Relaxed structures: R3m RbIO3(11-20) on P63/mmc WSe2(0001)

4 cells of RbIO3(11-20) on 12 of WSe2(0001), with [1-102] along [11-20]; the film is strained by +4.3% and −4.1% in the plane and −0.6% along its normal. The learned potential PET-MAD placed the film on the substrate, for up to three pairs of terminations. DFT then relaxed up to 6 Å on each side of the interface, with the rest of the substrate held and the rest of the film rigid, and the same atoms of each slab alone.

The interface (24 I, 72 O, 24 Rb, 96 Se and 48 W atoms), relaxed in r2SCAN+rVV10:
264
Lattice="-6.5986 0 0 0 -17.1438 0 0 0 57.6" pbc="T T F"
Se -4.942 -16.198 6.884
Se -1.643 -16.198 6.884
Se -6.592 -13.341 6.884
Se -3.293 -13.341 6.884
Se -4.942 -10.484 6.884
Se -1.643 -10.484 6.884
Se -6.592 -7.626 6.884
Se -3.293 -7.626 6.884
Se -4.942 -4.769 6.884
Se -1.643 -4.769 6.884
Se -6.592 -1.912 6.884
Se -3.293 -1.912 6.884
W -6.595 -15.246 8.548
W -3.296 -15.246 8.548
W -4.945 -12.388 8.548
W -1.646 -12.388 8.548
W -6.595 -9.531 8.548
W -3.296 -9.531 8.548
W -4.945 -6.674 8.548
W -1.646 -6.674 8.548
W -6.595 -3.816 8.548
W -3.296 -3.816 8.548
W -4.945 -0.959 8.548
W -1.646 -0.959 8.548
Se -4.945 -16.198 10.208
Se -1.646 -16.198 10.208
Se -6.595 -13.341 10.208
Se -3.296 -13.341 10.208
Se -4.945 -10.484 10.208
Se -1.646 -10.484 10.208
Se -6.595 -7.627 10.208
Se -3.296 -7.627 10.208
Se -4.945 -4.769 10.208
Se -1.646 -4.769 10.208
Se -6.595 -1.912 10.208
Se -3.296 -1.912 10.208
Se -3.299 -15.239 13.524
Se 0 -15.239 13.524
Se -4.949 -12.382 13.524
Se -1.65 -12.382 13.524
Se -3.299 -9.524 13.524
Se 0 -9.524 13.524
Se -4.949 -6.667 13.524
Se -1.65 -6.667 13.524
Se -3.299 -3.81 13.524
Se 0 -3.81 13.524
Se -4.949 -0.952 13.524
Se -1.65 -0.952 13.524
W -4.949 -16.191 15.19
W -1.65 -16.191 15.19
W -3.299 -13.334 15.19
W 0 -13.334 15.19
W -4.949 -10.477 15.19
W -1.65 -10.477 15.19
W -3.299 -7.619 15.19
W 0 -7.619 15.19
W -4.949 -4.762 15.19
W -1.65 -4.762 15.19
W -3.299 -1.905 15.19
W 0 -1.905 15.19
Se -3.299 -15.239 16.857
Se 0 -15.239 16.857
Se -4.949 -12.382 16.857
Se -1.65 -12.382 16.857
Se -3.299 -9.524 16.857
Se 0 -9.524 16.857
Se -4.949 -6.667 16.857
Se -1.65 -6.667 16.857
Se -3.299 -3.81 16.857
Se 0 -3.81 16.857
Se -4.949 -0.952 16.857
Se -1.65 -0.952 16.857
Se -4.949 -16.191 20.066
Se -1.65 -16.191 20.066
Se -3.299 -13.334 20.066
Se 0 -13.334 20.066
Se -4.949 -10.477 20.066
Se -1.65 -10.477 20.066
Se -3.299 -7.619 20.066
Se 0 -7.619 20.066
Se -4.949 -4.762 20.066
Se -1.65 -4.762 20.066
Se -3.299 -1.905 20.066
Se 0 -1.905 20.066
W -3.299 -15.239 21.732
W 0 -15.239 21.732
W -4.949 -12.382 21.732
W -1.65 -12.382 21.732
W -3.299 -9.524 21.732
W 0 -9.524 21.732
W -4.949 -6.667 21.732
W -1.65 -6.667 21.732
W -3.299 -3.81 21.732
W 0 -3.81 21.732
W -4.949 -0.952 21.732
W -1.65 -0.952 21.732
Se -4.949 -16.191 23.398
Se -1.65 -16.191 23.398
Se -3.299 -13.334 23.398
Se 0 -13.334 23.398
Se -4.949 -10.477 23.398
Se -1.65 -10.477 23.398
Se -3.299 -7.619 23.398
Se 0 -7.619 23.398
Se -4.949 -4.762 23.398
Se -1.65 -4.762 23.398
Se -3.299 -1.905 23.398
Se 0 -1.905 23.398
Se -3.308 -15.238 26.648
Se -1.648 -6.666 26.65
Se -0.01 -15.234 26.651
Se -4.956 -12.384 26.66
Se -1.659 -12.382 26.657
Se -3.305 -9.527 26.652
Se -0.009 -9.531 26.653
Se -4.948 -6.662 26.655
Se -3.298 -3.811 26.664
Se -0.001 -3.812 26.664
Se -4.948 -0.962 26.657
Se -1.651 -0.955 26.654
W -4.959 -16.194 28.31
W -1.658 -16.189 28.315
W -3.304 -13.338 28.325
W -0.012 -13.333 28.324
W -4.957 -10.475 28.319
W -1.66 -10.481 28.327
W -6.597 -7.624 28.313
W -3.299 -7.62 28.315
W -4.947 -4.761 28.33
W -1.65 -4.768 28.329
W -3.295 -1.906 28.33
W -0.002 -1.904 28.325
Se -3.319 -15.249 29.975
Se -0.007 -15.241 29.983
Se -4.956 -12.381 29.989
Se -1.659 -12.382 29.997
Se -3.312 -9.519 29.98
Se -0.007 -9.526 29.989
Se -4.949 -6.673 29.989
Se -1.64 -6.682 29.974
Se -3.296 -3.811 29.997
Se -0.002 -3.81 29.998
Se -4.949 -0.95 29.992
Se -1.645 -0.939 29.981
O -2.316 -14.514 32.68
O -2.327 -10.379 32.703
O -2.537 -5.923 32.813
O -2.514 -1.811 32.811
O -0.646 -7.86 33.588
Rb -4.039 -16.687 33.732
O -0.545 -16.449 33.668
I -0.846 -14.644 33.709
I -0.847 -10.375 33.725
Rb -4.057 -8.189 33.694
I -0.98 -6.066 33.705
I -0.971 -1.803 33.738
Rb -4.002 -12.446 33.791
O -0.424 -12.154 33.761
Rb -4.215 -3.865 33.768
O -0.59 -3.588 33.836
O -1.648 -14.493 35.322
O -1.648 -10.208 35.337
O -1.639 -5.975 35.382
O -1.669 -1.557 35.383
O -5.076 -14.531 35.503
O -5.082 -10.18 35.501
O -5.1 -6.004 35.5
O -5.114 -1.582 35.499
O -3.769 -3.577 36.828
O -3.683 -16.436 36.921
I -3.938 -14.631 36.921
O -3.736 -12.148 36.869
I -3.945 -10.335 36.914
O -3.684 -7.876 36.935
I -3.952 -6.072 36.909
I -3.964 -1.763 36.898
Rb -0.511 -16.675 36.971
Rb -0.511 -12.409 36.959
Rb -0.518 -8.127 36.972
Rb -0.537 -3.835 36.963
O -5.124 -14.521 38.3
O -5.124 -10.235 38.3
O -5.124 -5.949 38.3
O -5.124 -1.663 38.3
O -1.824 -14.512 38.71
O -1.824 -10.226 38.71
O -1.824 -5.941 38.71
O -1.824 -1.655 38.71
Rb -3.82 -16.695 40.076
O -0.523 -16.435 40.07
I -0.621 -14.594 40.075
Rb -3.82 -12.409 40.076
O -0.523 -12.149 40.07
I -0.621 -10.308 40.075
Rb -3.82 -8.123 40.076
O -0.523 -7.863 40.07
I -0.621 -6.022 40.075
Rb -3.82 -3.838 40.076
O -0.523 -3.577 40.07
I -0.621 -1.736 40.075
O -1.825 -14.521 41.44
O -1.825 -10.235 41.44
O -1.825 -5.949 41.44
O -1.825 -1.663 41.44
O -5.123 -14.512 41.849
O -5.123 -10.226 41.849
O -5.123 -5.941 41.849
O -5.123 -1.655 41.849
Rb -0.521 -16.695 43.215
O -3.822 -16.435 43.209
I -3.921 -14.594 43.214
Rb -0.521 -12.409 43.215
O -3.822 -12.149 43.209
I -3.921 -10.308 43.214
Rb -0.521 -8.123 43.215
O -3.822 -7.863 43.209
I -3.921 -6.022 43.214
Rb -0.521 -3.838 43.215
O -3.822 -3.577 43.209
I -3.921 -1.736 43.214
O -5.124 -14.521 44.579
O -5.124 -10.235 44.579
O -5.124 -5.949 44.579
O -5.124 -1.663 44.579
O -1.824 -14.512 44.989
O -1.824 -10.226 44.989
O -1.824 -5.941 44.989
O -1.824 -1.655 44.989
Rb -3.823 -16.687 46.368
O -0.38 -16.449 46.391
I -0.633 -14.624 46.378
Rb -3.823 -12.401 46.368
O -0.38 -12.163 46.391
I -0.633 -10.338 46.378
Rb -3.823 -8.115 46.368
O -0.38 -7.877 46.391
I -0.633 -6.052 46.378
Rb -3.823 -3.829 46.368
O -0.38 -3.591 46.391
I -0.633 -1.766 46.378
O -1.785 -14.507 47.8
O -1.785 -10.221 47.8
O -1.785 -5.935 47.8
O -1.785 -1.649 47.8
O -4.998 -14.471 47.999
O -4.998 -10.185 47.999
O -4.998 -5.899 47.999
O -4.998 -1.613 47.999
Rb -0.702 -16.726 49.505
Rb -0.702 -12.44 49.505
Rb -0.702 -8.154 49.505
Rb -0.702 -3.868 49.505
O -3.809 -16.445 49.609
I -4.204 -14.643 49.636
O -3.809 -12.159 49.609
I -4.204 -10.357 49.636
O -3.809 -7.873 49.609
I -4.204 -6.071 49.636
O -3.809 -3.587 49.609
I -4.204 -1.785 49.636
O -5.688 -14.594 50.676
O -5.688 -10.308 50.676
O -5.688 -6.022 50.676
O -5.688 -1.736 50.676

The strained slab of R3m RbIO3(11-20) alone (24 I, 72 O and 24 Rb atoms), relaxed in r2SCAN+rVV10:
120
Lattice="-6.5986 0 0 0 -17.1438 0 0 0 32" pbc="T T F"
O -2.402 -14.605 7.005
O -2.402 -10.32 7.006
O -2.403 -6.034 7.006
O -2.402 -1.748 7.006
I -0.933 -14.656 8.037
I -0.933 -10.37 8.037
I -0.933 -6.084 8.037
I -0.933 -1.798 8.037
O -0.551 -16.445 8.07
O -0.551 -12.159 8.07
O -0.552 -7.873 8.07
O -0.552 -3.588 8.07
Rb -4.03 -16.736 8.151
Rb -4.031 -12.45 8.151
Rb -4.031 -8.164 8.151
Rb -4.031 -3.878 8.151
O -1.736 -14.485 9.65
O -1.736 -10.199 9.65
O -1.736 -5.913 9.65
O -1.736 -1.627 9.65
O -5.129 -14.511 9.862
O -5.129 -10.225 9.862
O -5.129 -5.94 9.862
O -5.129 -1.653 9.862
O -3.744 -16.445 11.249
O -3.744 -12.159 11.249
O -3.744 -7.873 11.249
O -3.744 -3.587 11.249
Rb -0.567 -16.697 11.293
I -3.983 -14.635 11.271
Rb -0.567 -12.411 11.293
I -3.983 -10.349 11.271
Rb -0.567 -8.125 11.293
I -3.983 -6.063 11.271
Rb -0.567 -3.839 11.293
I -3.983 -1.777 11.271
O -5.161 -14.528 12.656
O -5.161 -10.242 12.656
O -5.161 -5.956 12.656
O -5.161 -1.67 12.656
O -1.861 -14.519 13.066
O -1.861 -10.234 13.066
O -1.861 -5.948 13.066
O -1.861 -1.662 13.066
Rb -3.857 -16.703 14.431
O -0.56 -16.442 14.425
I -0.658 -14.601 14.43
Rb -3.857 -12.417 14.431
O -0.56 -12.156 14.425
I -0.658 -10.315 14.43
Rb -3.857 -8.131 14.431
O -0.56 -7.87 14.425
I -0.658 -6.029 14.43
Rb -3.857 -3.845 14.431
O -0.56 -3.584 14.425
I -0.658 -1.743 14.43
O -1.862 -14.528 15.795
O -1.862 -10.242 15.795
O -1.862 -5.956 15.795
O -1.862 -1.67 15.795
O -5.16 -14.519 16.205
O -5.16 -10.234 16.205
O -5.16 -5.948 16.205
O -5.16 -1.662 16.205
Rb -0.558 -16.703 17.57
O -3.859 -16.442 17.565
I -3.958 -14.601 17.57
Rb -0.558 -12.417 17.57
O -3.859 -12.156 17.565
I -3.958 -10.315 17.57
Rb -0.558 -8.131 17.57
O -3.859 -7.87 17.565
I -3.958 -6.029 17.57
Rb -0.558 -3.845 17.57
O -3.859 -3.584 17.565
I -3.958 -1.743 17.57
O -5.161 -14.528 18.934
O -5.161 -10.242 18.934
O -5.161 -5.956 18.934
O -5.161 -1.67 18.934
O -1.861 -14.519 19.344
O -1.861 -10.234 19.344
O -1.861 -5.948 19.344
O -1.861 -1.662 19.344
Rb -3.86 -16.694 20.724
O -0.416 -16.456 20.747
I -0.67 -14.631 20.734
Rb -3.86 -12.408 20.724
O -0.416 -12.17 20.747
I -0.67 -10.345 20.734
Rb -3.86 -8.122 20.724
O -0.416 -7.884 20.747
I -0.67 -6.059 20.734
Rb -3.86 -3.836 20.724
O -0.416 -3.598 20.747
I -0.67 -1.773 20.734
O -1.822 -14.514 22.155
O -1.822 -10.228 22.155
O -1.822 -5.942 22.155
O -1.822 -1.656 22.155
O -5.035 -14.478 22.354
O -5.035 -10.192 22.354
O -5.035 -5.906 22.354
O -5.035 -1.62 22.354
Rb -0.739 -16.733 23.861
Rb -0.739 -12.447 23.861
Rb -0.739 -8.162 23.861
Rb -0.739 -3.876 23.861
O -3.846 -16.452 23.965
I -4.241 -14.65 23.991
O -3.846 -12.166 23.965
I -4.241 -10.364 23.991
O -3.846 -7.88 23.965
I -4.241 -6.078 23.991
O -3.846 -3.594 23.965
I -4.241 -1.792 23.991
O -5.725 -14.601 25.031
O -5.725 -10.316 25.031
O -5.725 -6.03 25.031
O -5.725 -1.744 25.031
